Relaxed structures: amorphous Co65B18P17

A learned potential made each cell by melting and quenching, and DFT then relaxed it at 0 K.

A cell of the glass, with its volume free (18 B, 65 Co and 17 P atoms), relaxed in r2SCAN:
100
Lattice="10.0029 0 0 0 10.0029 0 0 0 10.0029" pbc="T T T"
Co 5.29 3.461 0.127
B 2.003 6.313 0.216
Co 7.455 6.578 0.314
Co 2.965 1.777 0.406
B 1.894 9.579 0.416
Co 9.881 9.342 0.526
Co 5.348 7.833 0.583
Co 3.811 5.536 0.719
Co 9.178 3.716 0.78
Co 1.703 4.32 0.775
Co 9.893 6.205 0.827
Co 2.982 7.991 1.179
Co 7.298 1.915 1.357
B 8.639 7.786 1.37
P 6.289 9.892 1.424
P 9.358 1.214 1.615
P 3.576 3.438 1.667
P 3.293 0.068 1.787
Co 5.914 5.467 1.86
Co 1.167 2.22 2.121
P 1.639 6.553 2.205
Co 4.861 1.504 2.282
Co 8.284 9.52 2.32
P 7.251 3.696 2.529
Co 8.209 5.59 2.457
Co 1.246 9.703 2.472
Co 6.931 7.548 2.685
Co 0.349 4.788 2.784
Co 4.921 8.939 2.89
Co 9.758 7.418 3.047
Co 2.794 4.96 3.121
Co 5.048 3.8 3.236
Co 4.544 6.554 3.401
Co 2.541 7.897 3.708
B 1.562 1.212 3.877
Co 9.446 1.273 3.858
Co 6.828 2.122 3.935
Co 3.231 0.241 4.01
P 0.702 3.035 3.978
Co 2.962 2.708 4.199
Co 8.6 3.722 4.323
P 9.207 9.03 4.329
P 5.111 1.062 4.473
Co 6.465 5.276 4.531
Co 7.051 9.542 4.473
P 9.375 5.73 4.587
B 2.498 6.119 4.842
P 5.872 7.648 4.786
Co 1.132 9.692 5.068
Co 1.216 4.607 5.234
Co 8.042 7.263 5.164
B 8.209 1.976 5.328
Co 4.073 4.983 5.295
Co 0.878 7.173 5.357
Co 5.052 2.938 5.602
B 2.962 9.027 5.557
Co 4.959 9.352 5.728
B 7.063 3.253 5.807
Co 3.739 7.243 5.929
Co 8.94 0.342 6.057
Co 0.835 2.174 6.111
P 2.909 3.323 6.344
Co 6.571 1.08 6.375
Co 8.044 5 6.403
B 6.021 4.547 6.584
Co 3.029 0.903 6.777
Co 5.941 6.564 6.756
B 0.859 0.265 6.902
Co 7.352 8.752 6.88
P 0.04 4.019 7.108
Co 2.32 5.713 7.078
Co 1.883 8.598 7.198
B 3.813 8.886 7.242
Co 8.372 2.574 7.263
P 0.323 7.076 7.404
B 9.625 1.125 7.734
Co 5.931 2.855 7.827
B 7.85 0.461 7.955
Co 4.372 4.747 7.992
Co 8.25 6.802 7.991
Co 9.509 9.039 8.123
Co 5.564 8.908 8.234
Co 2.228 3.32 8.367
Co 6.778 5.005 8.548
P 4.129 1.821 8.577
Co 0.494 5.368 8.709
B 6.263 7.117 8.742
Co 3.841 7.159 8.711
Co 1.258 0.702 8.826
B 2.638 5.152 9.056
Co 3.483 9.666 9.077
Co 6.2 0.966 9.273
Co 1.35 7.893 9.343
P 7.488 3.125 9.427
Co 8.895 1.467 9.494
B 8.598 5.159 9.492
B 9.188 7.66 9.621
Co 7.575 9.013 9.745
B 5.504 5.804 9.806
P 0.862 2.512 9.92

A cell of the glass, with its volume free (18 B, 65 Co and 17 P atoms), relaxed in r2SCAN:
100
Lattice="9.9725 0 0 0 9.9725 0 0 0 9.9725" pbc="T T T"
B 8.303 7.124 0.18
P 8.495 2.162 0.304
Co 3.823 3.51 0.316
Co 7.053 0.378 0.508
Co 1.365 4.22 0.585
B 8.544 8.872 0.579
P 9.615 5.539 0.746
Co 4.509 7.267 0.686
Co 0.588 1.869 0.764
Co 4.5 0.82 0.884
P 3.081 5.497 1.146
Co 6.496 2.706 1.236
Co 6.894 8.01 1.285
B 2.865 2.176 1.445
Co 1.985 7.667 1.493
B 5.505 9.291 1.51
Co 2.254 0.28 1.6
Co 7.484 5.72 1.566
B 3.719 8.916 1.559
Co 5.276 4.834 1.697
Co 0.035 9.533 1.689
Co 9.102 3.719 1.923
B 4.592 2.503 1.959
Co 9.266 7.264 2.028
Co 8.582 1.265 2.343
B 5.744 6.629 2.285
B 7.075 4.135 2.617
Co 1.322 2.682 2.761
Co 3.299 3.925 2.756
Co 1.259 5.542 2.77
Co 6.138 0.825 2.913
Co 3.74 6.543 2.913
B 7.279 7.09 3.149
Co 3.543 1.439 3.383
Co 5.613 8.326 3.434
Co 8.084 8.99 3.399
Co 3.194 8.93 3.546
P 1.384 0.376 3.608
Co 5.514 3.159 3.565
Co 0.786 8.25 3.592
Co 8.337 5.451 3.867
Co 7.942 2.996 3.967
P 0.022 3.948 4.119
Co 5.558 5.768 4.234
P 2.403 7.179 4.512
P 8.049 0.861 4.558
Co 0.035 1.799 4.565
P 9.131 7.423 4.633
P 4.855 0.104 4.691
P 3.186 2.931 4.812
Co 2.956 5.138 4.871
Co 0.582 5.853 5.197
P 6.868 4.231 5.301
Co 7.103 7.299 5.287
Co 6.343 1.817 5.486
Co 9.696 9.584 5.472
Co 2.649 0.12 5.668
Co 4.614 7.84 5.733
Co 4.82 3.855 5.827
Co 1.347 3.478 5.859
Co 7.244 9.432 6.313
Co 8.441 5.307 6.387
P 0.958 1.282 6.461
B 4.063 5.771 6.494
Co 2.335 6.872 6.69
Co 8.605 1.568 6.826
B 2.653 4.793 6.834
Co 5.987 5.817 6.823
Co 9.348 7.602 6.787
Co 4.939 0.265 6.917
B 5.134 2.324 7.019
Co 3.153 2.184 7.081
B 7.614 6.822 7.413
B 6.133 7.832 7.394
P 3.28 8.818 7.368
B 9.059 9.513 7.37
Co 6.757 3.496 7.455
Co 0.888 4.972 7.695
Co 1.11 9.272 7.694
P 8.935 3.763 7.824
Co 4.326 4.387 8.029
B 0.777 7.021 8
P 7.103 0.659 8.148
Co 0.612 2.441 8.218
Co 4.344 7.048 8.194
P 2.384 3.637 8.625
Co 7.791 8.471 8.631
B 3.992 0.421 8.691
Co 9.024 6.114 8.662
Co 5.417 1.809 8.884
Co 9.232 0.395 9.186
Co 2.329 6.396 9.239
Co 5.452 8.998 9.155
Co 6.494 6.411 9.291
Co 2.587 1.515 9.453
Co 2.891 8.901 9.535
P 5.838 4.223 9.559
Co 7.953 4.131 9.695
Co 0.332 8.022 9.713
B 1.156 0.028 9.823

A cell of the glass, with its volume free (18 B, 65 Co and 17 P atoms), relaxed in r2SCAN:
100
Lattice="9.9689 0 0 0 9.9689 0 0 0 9.9689" pbc="T T T"
B 6.166 5.588 0.22
Co 4.213 1.387 0.531
Co 7.577 4.144 0.485
B 8.201 9.694 0.497
Co 0.697 2.601 0.671
Co 5.043 4.004 0.918
Co 6.229 0.157 0.993
Co 8.077 1.745 1.136
Co 0.051 8.513 1.19
Co 3.371 6.606 1.309
Co 7.759 6.569 1.29
Co 1.903 0.427 1.351
B 5.974 2.262 1.477
P 2.094 4.588 1.455
Co 9.833 4.868 1.549
B 5.227 5.998 1.634
Co 4.026 9.238 1.946
Co 3.043 2.703 1.97
P 2.062 8.244 1.954
P 6.296 8.196 1.976
P 9.831 0.775 2.051
P 8.179 3.554 2.429
Co 8.214 9.294 2.437
Co 4.943 1.355 2.897
Co 3.855 4.889 2.91
Co 6.377 4.909 2.913
B 5.103 3.289 2.963
P 9.373 6.333 3.029
Co 1.026 2.368 3.084
B 2.759 6.58 3.261
Co 4.831 7.191 3.308
Co 1.406 5.072 3.518
Co 7.504 7.249 3.688
Co 6.614 0.142 3.889
Co 2.842 0.859 3.911
Co 6.931 2.547 3.948
Co 9.912 8.253 3.934
Co 2.525 8.366 4.058
Co 9.42 3.614 4.16
P 4.579 9.35 4.171
Co 9.129 0.867 4.316
Co 3.085 3.142 4.322
B 1.412 6.8 4.513
P 5.984 6.107 4.778
B 1.283 3.941 5.049
P 8.096 8.941 4.997
P 1.12 9.852 4.987
Co 5.07 4.165 5.069
Co 3.321 6.008 5.155
Co 9.579 6 5.161
Co 7.555 4.554 5.305
Co 4.972 1.565 5.5
Co 0.971 2.026 5.537
Co 5.982 8.191 5.513
B 8.435 2.596 5.61
Co 7.27 0.932 6.033
B 6.492 2.884 6.001
B 1.37 5.589 5.974
Co 3.51 9.457 6.075
P 2.957 1.768 6.21
Co 1.096 7.954 6.219
Co 2.614 3.947 6.622
Co 9.821 3.984 6.557
Co 8.334 7.537 6.652
B 4.167 5.305 6.897
B 8.378 5.413 6.92
Co 6.183 5.785 6.919
Co 9.251 1.418 7.132
Co 5.471 9.745 7.288
Co 1.618 0.261 7.396
Co 5.105 3.567 7.429
B 6.101 1.699 7.495
Co 2.487 6.253 7.489
Co 4.515 7.562 7.523
B 2.639 8.35 7.51
P 9.514 9.238 7.532
Co 7.582 3.565 7.611
Co 0.1 6.197 7.692
P 6.635 7.997 7.928
Co 4.037 1.627 8.05
Co 1.08 2.588 8.095
B 1.451 4.569 8.163
Co 7.464 0.44 8.686
Co 7.635 5.981 8.791
B 6.132 4.375 8.933
Co 4.396 5.45 8.924
Co 1.115 8.208 8.869
B 5.471 0.508 9.128
P 8.685 2.356 9.124
Co 9.573 4.328 9.064
Co 3.553 9.437 9.097
Co 8.504 8.24 9.165
P 3.207 7.321 9.304
P 2.229 1.32 9.419
Co 6.226 2.4 9.422
Co 9.945 0.488 9.457
Co 2.934 3.539 9.493
Co 1.579 5.792 9.732
P 9.535 6.473 9.932
Co 5.596 7.487 9.965

A cell of the glass, with its volume free (18 B, 65 Co and 17 P atoms), relaxed in r2SCAN:
100
Lattice="9.971 0 0 0 9.971 0 0 0 9.971" pbc="T T T"
Co 2.899 5.949 0.076
B 7.081 5.547 0.373
Co 8.069 1.149 0.688
Co 9.108 7.004 0.737
B 3.905 0.229 0.845
Co 1.943 0.758 0.829
Co 2.627 3.29 0.756
P 6.342 2.372 0.942
B 1.278 6.901 0.92
Co 0.162 2.486 1.085
Co 2.695 8.387 1.424
Co 8.498 4.552 1.548
P 4.029 4.763 1.506
Co 0.915 4.989 1.54
Co 0.158 9.195 1.509
Co 5.786 0.393 1.643
Co 4.871 6.811 1.619
Co 7.754 8.881 1.705
Co 6.104 4.336 1.826
B 4.52 8.914 1.944
Co 7.173 6.53 2.149
B 8.874 0.764 2.522
P 2.021 2.387 2.51
B 8.908 7.492 2.663
B 5.971 8.373 2.663
Co 7.776 2.544 2.794
Co 0.938 7.191 2.814
Co 3.421 0.539 2.876
Co 0.848 0.771 3.145
Co 3.938 3.222 3.081
Co 0.134 3.319 3.322
Co 3.142 5.714 3.295
B 7.351 4.718 3.421
Co 7.115 0.258 3.577
Co 8.992 5.778 3.649
P 5.251 1.512 3.742
Co 4.049 8.048 3.682
P 1.946 8.912 3.688
P 1.114 5.246 3.868
Co 5.64 5.94 3.92
Co 9.383 8.994 3.858
Co 7.303 7.834 4.169
Co 6.032 3.52 4.394
B 5.694 9.002 4.385
B 4.236 4.528 4.618
Co 9.046 1.234 4.653
Co 2.058 2.234 4.728
B 7.183 1.946 4.783
Co 8.447 3.665 4.994
B 3.945 6.342 5.059
Co 4.288 0.169 5.266
B 0.648 3.657 5.271
Co 2.337 7.458 5.408
P 9.033 7.47 5.464
Co 1.18 9.966 5.545
Co 2.48 4.76 5.596
Co 0.065 5.576 5.812
Co 7.444 5.885 5.764
Co 5.286 7.684 5.792
Co 6.872 9.936 5.876
Co 4.308 2.855 6.048
Co 5.038 5.243 6.373
Co 0.084 2.137 6.464
P 9.004 0.172 6.797
Co 7.005 2.556 6.762
P 2.217 2.721 6.819
P 5.383 1.033 7.087
P 8.484 4.199 7.099
Co 0.425 7.849 7.083
P 2.44 8.891 7.092
P 1.72 6.059 7.248
Co 7.907 8.147 7.321
Co 3.269 0.937 7.424
P 6.239 6.743 7.5
Co 0.66 4.115 7.639
Co 3.664 6.986 7.637
P 5.386 3.667 7.885
Co 0.807 0.185 8.048
Co 5.502 8.841 8.016
Co 3.171 4.356 8.079
Co 7.312 0.605 8.214
Co 8.043 5.854 8.538
Co 9.122 2.152 8.649
B 9.242 7.443 8.676
Co 1.602 2.248 8.863
Co 5.374 5.558 9.095
Co 0.601 6.001 9.129
Co 3.231 9.257 9.107
Co 5.132 0.894 9.33
Co 7.176 3.661 9.334
B 1.608 4.304 9.479
Co 1.071 8.336 9.514
Co 8.758 9.179 9.459
B 3.366 1.623 9.588
P 9.41 4.149 9.592
P 4.421 7.592 9.639
Co 6.771 7.56 9.782
B 0.096 0.779 9.876
Co 4.75 3.262 9.865
B 6.726 9.621 9.909
